Relaxed crystal structures

K2Nb4O11 (P-1), relaxed in r2SCAN:
{"group": "P-1", "cell": {"a": 6.542, "b": 6.277, "c": 6.483, "alpha": 99.31, "beta": 98.43, "gamma": 122.41}, "sites": [["K", "2i", 0.8212, 0.1592, 0.464], ["Nb", "1a", 0, 0, 0], ["Nb", "2i", 0.6812, 0.3701, 0.0022], ["Nb", "1h", 0.5, 0.5, 0.5], ["O", "1d", 0.5, 0, 0], ["O", "2i", 0.3138, 0.2676, -0.0482], ["O", "2i", 0.9551, 0.2934, 0.0034], ["O", "2i", 0.1879, 0.1626, 0.3151], ["O", "2i", 0.7045, 0.4644, 0.31], ["O", "2i", 0.4104, 0.675, 0.3106]]}

K2Nb4O11 (P1), relaxed in r2SCAN:
{"group": "P1", "cell": {"a": 6.53, "b": 6.307, "c": 6.496, "alpha": 99.09, "beta": 97.89, "gamma": 122.51}, "sites": [["K", "1a", 0.8212, 0.1592, 0.464], ["K", "1a", 0.1818, 0.8378, 0.5386], ["Nb", "1a", 0.0127, -0.0043, 0.0255], ["Nb", "1a", 0.6715, 0.3506, 0.0038], ["Nb", "1a", 0.3074, 0.6111, 0.0018], ["Nb", "1a", 0.521, 0.5201, 0.5225], ["O", "1a", 0.484, 0.9939, -0.0069], ["O", "1a", 0.3139, 0.2781, 0.9527], ["O", "1a", 0.6857, 0.7476, 0.0456], ["O", "1a", 0.9492, 0.2776, 0.0007], ["O", "1a", 0.0357, 0.6887, 0.9916], ["O", "1a", 0.1869, 0.1512, 0.3149], ["O", "1a", 0.8173, 0.8348, 0.6771], ["O", "1a", 0.7067, 0.4633, 0.3026], ["O", "1a", 0.2989, 0.537, 0.686], ["O", "1a", 0.4044, 0.6671, 0.3058], ["O", "1a", 0.5877, 0.3224, 0.6857]]}

K2Nb4O11 (P1), relaxed in PBEsol:
{"group": "P1", "cell": {"a": 6.516, "b": 6.265, "c": 6.479, "alpha": 99.06, "beta": 97.95, "gamma": 122.51}, "sites": [["K", "1a", 0.8212, 0.1592, 0.464], ["K", "1a", 0.1815, 0.8382, 0.54], ["Nb", "1a", 0.0124, -0.0034, 0.0255], ["Nb", "1a", 0.6734, 0.3542, 0.0029], ["Nb", "1a", 0.3086, 0.6118, 0], ["Nb", "1a", 0.5211, 0.5202, 0.5191], ["O", "1a", 0.487, 0.9937, -0.0046], ["O", "1a", 0.3141, 0.2759, 0.9533], ["O", "1a", 0.6846, 0.7421, 0.046], ["O", "1a", 0.9502, 0.2792, 0.0042], ["O", "1a", 0.0369, 0.6896, 0.991], ["O", "1a", 0.1877, 0.1521, 0.317], ["O", "1a", 0.8179, 0.8363, 0.6808], ["O", "1a", 0.7054, 0.4638, 0.3054], ["O", "1a", 0.2981, 0.5358, 0.6877], ["O", "1a", 0.4068, 0.6679, 0.3081], ["O", "1a", 0.5877, 0.3209, 0.6877]]}

K2TaNb3O11 (P1), relaxed in r2SCAN:
{"group": "P1", "cell": {"a": 6.469, "b": 6.425, "c": 6.457, "alpha": 99.24, "beta": 98.28, "gamma": 122.67}, "sites": [["K", "1a", 0.8212, 0.1592, 0.464], ["K", "1a", 0.184, 0.8444, 0.5201], ["Nb", "1a", 0.0102, -0.004, 0.0113], ["Nb", "1a", 0.6638, 0.3462, -0.0013], ["Nb", "1a", 0.2992, 0.6156, -0.0021], ["Ta", "1a", 0.5138, 0.5177, 0.5118], ["O", "1a", 0.4618, 0.9979, -0.014], ["O", "1a", 0.3167, 0.3008, 0.9535], ["O", "1a", 0.6909, 0.7865, 0.0527], ["O", "1a", 0.9418, 0.2784, -0.0119], ["O", "1a", 0.0273, 0.6897, 1.0093], ["O", "1a", 0.1968, 0.1704, 0.3125], ["O", "1a", 0.8288, 0.8369, 0.6794], ["O", "1a", 0.7062, 0.4706, 0.3018], ["O", "1a", 0.3007, 0.5503, 0.6853], ["O", "1a", 0.4048, 0.672, 0.3068], ["O", "1a", 0.5862, 0.3309, 0.6849]]}

K2TaNb3O11 (P1), relaxed in r2SCAN:
{"group": "P1", "cell": {"a": 6.531, "b": 6.276, "c": 6.516, "alpha": 99.34, "beta": 98.43, "gamma": 122.28}, "sites": [["K", "1a", 0.8212, 0.1592, 0.464], ["K", "1a", 0.1789, 0.8405, 0.5359], ["Ta", "1a", 0.0062, -0.0014, 0.0136], ["Nb", "1a", 0.6733, 0.3601, 0.0068], ["Nb", "1a", 0.3115, 0.6206, 0.0038], ["Nb", "1a", 0.5097, 0.5116, 0.5206], ["O", "1a", 0.4867, 0.9961, -0.0064], ["O", "1a", 0.3118, 0.2763, 0.949], ["O", "1a", 0.6843, 0.7418, 0.0455], ["O", "1a", 0.9481, 0.2822, 0], ["O", "1a", 0.0367, 0.6957, 0.992], ["O", "1a", 0.189, 0.1588, 0.311], ["O", "1a", 0.8158, 0.8365, 0.6805], ["O", "1a", 0.7074, 0.4652, 0.3037], ["O", "1a", 0.297, 0.5377, 0.6835], ["O", "1a", 0.4052, 0.6735, 0.3049], ["O", "1a", 0.5857, 0.3226, 0.6838]]}

K2Nb3VO11 (P1), relaxed in r2SCAN:
{"group": "P1", "cell": {"a": 6.532, "b": 6.11, "c": 6.482, "alpha": 98.72, "beta": 96.33, "gamma": 123.34}, "sites": [["K", "1a", 0.8212, 0.1592, 0.464], ["K", "1a", 0.1761, 0.8269, 0.5778], ["V", "1a", 0.0206, -0.0039, 0.0602], ["Nb", "1a", 0.6835, 0.3551, 0.0151], ["Nb", "1a", 0.3117, 0.6023, 0.0155], ["Nb", "1a", 0.5321, 0.5255, 0.5376], ["O", "1a", 0.4965, 0.9796, 0.0102], ["O", "1a", 0.302, 0.2383, 0.9763], ["O", "1a", 0.6927, 0.7254, 0.05], ["O", "1a", 0.9567, 0.271, 0.0354], ["O", "1a", 0.0423, 0.6947, 0.9994], ["O", "1a", 0.1569, 0.1096, 0.3194], ["O", "1a", 0.8096, 0.8407, 0.6868], ["O", "1a", 0.6992, 0.4519, 0.318], ["O", "1a", 0.2881, 0.5072, 0.7059], ["O", "1a", 0.4052, 0.657, 0.3241], ["O", "1a", 0.591, 0.3091, 0.7041]]}

K2Nb3SbO11 (P1), relaxed in r2SCAN:
{"group": "P1", "cell": {"a": 6.513, "b": 6.43, "c": 6.398, "alpha": 99.15, "beta": 98.44, "gamma": 122.99}, "sites": [["K", "1a", 0.8212, 0.1592, 0.464], ["K", "1a", 0.1865, 0.8455, 0.5223], ["Nb", "1a", 0.0059, -0.0066, 0.0032], ["Nb", "1a", 0.6691, 0.3503, -0.0021], ["Nb", "1a", 0.3031, 0.6173, -0.005], ["Sb", "1a", 0.5072, 0.5092, 0.5009], ["O", "1a", 0.4738, 1.0024, -0.0122], ["O", "1a", 0.3186, 0.2981, 0.9574], ["O", "1a", 0.6922, 0.7813, 0.0531], ["O", "1a", 0.9468, 0.2837, -0.0128], ["O", "1a", 0.0381, 0.6993, 0.0154], ["O", "1a", 0.194, 0.1709, 0.3198], ["O", "1a", 0.8308, 0.8401, 0.6797], ["O", "1a", 0.7109, 0.4723, 0.3072], ["O", "1a", 0.2989, 0.5503, 0.6869], ["O", "1a", 0.4088, 0.6763, 0.3125], ["O", "1a", 0.5921, 0.3325, 0.6861]]}

K2RuNb3O11 (P1), relaxed in r2SCAN:
{"group": "P1", "cell": {"a": 6.541, "b": 6.277, "c": 6.401, "alpha": 99.12, "beta": 98.19, "gamma": 122.59}, "sites": [["K", "1a", 0.8212, 0.1592, 0.464], ["K", "1a", 0.1838, 0.842, 0.5335], ["Nb", "1a", 0.013, 0.0021, 0.0159], ["Nb", "1a", 0.6792, 0.3626, -0.0035], ["Nb", "1a", 0.3171, 0.6203, -0.0083], ["Ru", "1a", 0.515, 0.5125, 0.5024], ["O", "1a", 0.4976, -0.0009, -0.0093], ["O", "1a", 0.3141, 0.2701, 0.9433], ["O", "1a", 0.6892, 0.7389, 0.0424], ["O", "1a", 0.954, 0.2853, -0.0107], ["O", "1a", 0.0476, 0.7027, -0.0076], ["O", "1a", 0.1909, 0.1628, 0.3146], ["O", "1a", 0.8101, 0.8298, 0.6712], ["O", "1a", 0.7044, 0.4639, 0.304], ["O", "1a", 0.3078, 0.5406, 0.6815], ["O", "1a", 0.4109, 0.6678, 0.3042], ["O", "1a", 0.5942, 0.3318, 0.6822]]}

K2Nb3SbO11 (P1), relaxed in r2SCAN:
{"group": "P1", "cell": {"a": 6.508, "b": 6.271, "c": 6.532, "alpha": 99.63, "beta": 98.97, "gamma": 121.99}, "sites": [["K", "1a", 0.8212, 0.1592, 0.464], ["K", "1a", 0.1782, 0.841, 0.5265], ["Sb", "1a", -0.0023, -0.0005, -0.0094], ["Nb", "1a", 0.6789, 0.3709, 0.0066], ["Nb", "1a", 0.3204, 0.6344, 0.001], ["Nb", "1a", 0.4922, 0.4948, 0.5079], ["O", "1a", 0.4933, 0.9967, -0.0103], ["O", "1a", 0.3106, 0.275, 0.9421], ["O", "1a", 0.687, 0.7296, 0.0426], ["O", "1a", 0.9528, 0.293, -0.0128], ["O", "1a", 0.0386, 0.7029, 0.9964], ["O", "1a", 0.1848, 0.1642, 0.3042], ["O", "1a", 0.8172, 0.8385, 0.676], ["O", "1a", 0.7082, 0.4602, 0.302], ["O", "1a", 0.296, 0.5389, 0.6775], ["O", "1a", 0.4109, 0.6797, 0.3009], ["O", "1a", 0.5823, 0.3229, 0.6781]]}

K2Nb3SbO11 (P-1), relaxed in r2SCAN:
{"group": "P-1", "cell": {"a": 6.506, "b": 6.276, "c": 6.495, "alpha": 99.6, "beta": 98.83, "gamma": 122}, "sites": [["K", "2i", 0.8211, 0.1595, 0.4693], ["Sb", "1a", 0, 0, 0], ["Nb", "2i", 0.6791, 0.3682, 0.0031], ["Nb", "1h", 0.5, 0.5, 0.5], ["O", "1d", 0.5, 0, 0], ["O", "2i", 0.3114, 0.2719, -0.051], ["O", "2i", 0.9567, 0.2948, -0.0049], ["O", "2i", 0.1834, 0.1624, 0.315], ["O", "2i", 0.7035, 0.4598, 0.3117], ["O", "2i", 0.4138, 0.676, 0.3107]]}

K2Nb3SbO11 (C2), relaxed in r2SCAN:
{"group": "C2", "cell": {"a": 6.555, "b": 10.591, "c": 6.585, "beta": 111.47}, "sites": [["Sb", "2a", 0, 0.0097, 0], ["Nb", "2a", 0, 0.3211, 0], ["Nb", "2a", 0, 0.6886, 0], ["O", "2a", 0, 0.4962, 0], ["Nb", "2b", 0, 0.1613, 0.5], ["K", "2b", 0, 0.8238, 0.5], ["K", "2b", 0, 0.505, 0.5], ["O", "4c", 0.785, 0.1497, 0.942], ["O", "4c", 0.8262, 0.8556, 0.0172], ["O", "4c", 0.0593, 0.028, 0.3173], ["O", "4c", 0.6843, 0.175, 0.3085], ["O", "4c", 0.061, 0.2915, 0.3093]]}

K2Nb3SbO11 (C2/c), relaxed in r2SCAN:
{"group": "C2/c", "cell": {"a": 10.651, "b": 6.485, "c": 12.796, "beta": 106.33}, "sites": [["K", "8f", 0.0812, 0.7476, 0.483], ["Sb", "4e", 0, 0.099, 0.25], ["Nb", "8f", 0.1843, 0.5734, 0.2509], ["Nb", "4d", 0.25, 0.25, 0.5], ["O", "4e", 0, 0.5579, 0.25], ["O", "8f", 0.1477, 0.2597, 0.2198], ["O", "8f", 0.1381, 0.8882, 0.2519], ["O", "8f", 0.0825, 0.1378, 0.4068], ["O", "8f", 0.2347, 0.4982, 0.4046], ["O", "8f", 0.34, 0.1042, 0.4058]]}

K2Nb4O11 (C2/c), relaxed in r2SCAN:
{"group": "C2/c", "cell": {"a": 10.796, "b": 6.371, "c": 12.821, "beta": 106.28}, "sites": [["K", "8f", 0.0775, 0.7499, 0.4778], ["Nb", "4e", 0, 0.1053, 0.25], ["Nb", "8f", 0.1834, 0.5634, 0.2499], ["Nb", "4d", 0.25, 0.25, 0.5], ["O", "4e", 0, 0.5184, 0.25], ["O", "8f", 0.1559, 0.2495, 0.2191], ["O", "8f", 0.1248, 0.8738, 0.2513], ["O", "8f", 0.082, 0.1532, 0.4046], ["O", "8f", 0.2389, 0.4987, 0.405], ["O", "8f", 0.3358, 0.0951, 0.4053]]}

K2Nb3SbO11 (R-3c), relaxed in r2SCAN:
{"group": "R-3c", "cell": {"a": 6.305, "c": 36.593}, "sites": [["K", "12c", 0, 0, 0.1752], ["Sb", "6b", 0, 0, 0], ["Nb", "18e", 0.3642, 0, 0.25], ["O", "18e", 0.7581, 0, 0.25], ["O", "12c", 0, 0, 0.0932], ["O", "36f", 0.4355, 0.0582, 0.3021]]}

K2Nb3SbO11 (C2/c), relaxed in r2SCAN:
{"group": "C2/c", "cell": {"a": 10.802, "b": 6.386, "c": 12.711, "beta": 106.46}, "sites": [["K", "8f", 0.0767, 0.7499, 0.4749], ["Nb", "4e", 0, 0.1042, 0.25], ["Nb", "8f", 0.1834, 0.5633, 0.2499], ["Sb", "4d", 0.25, 0.25, 0.5], ["O", "4e", 0, 0.5207, 0.25], ["O", "8f", 0.1566, 0.2497, 0.2207], ["O", "8f", 0.1241, 0.8734, 0.2513], ["O", "8f", 0.0803, 0.1559, 0.4059], ["O", "8f", 0.2415, 0.5, 0.4064], ["O", "8f", 0.3362, 0.0917, 0.4068]]}
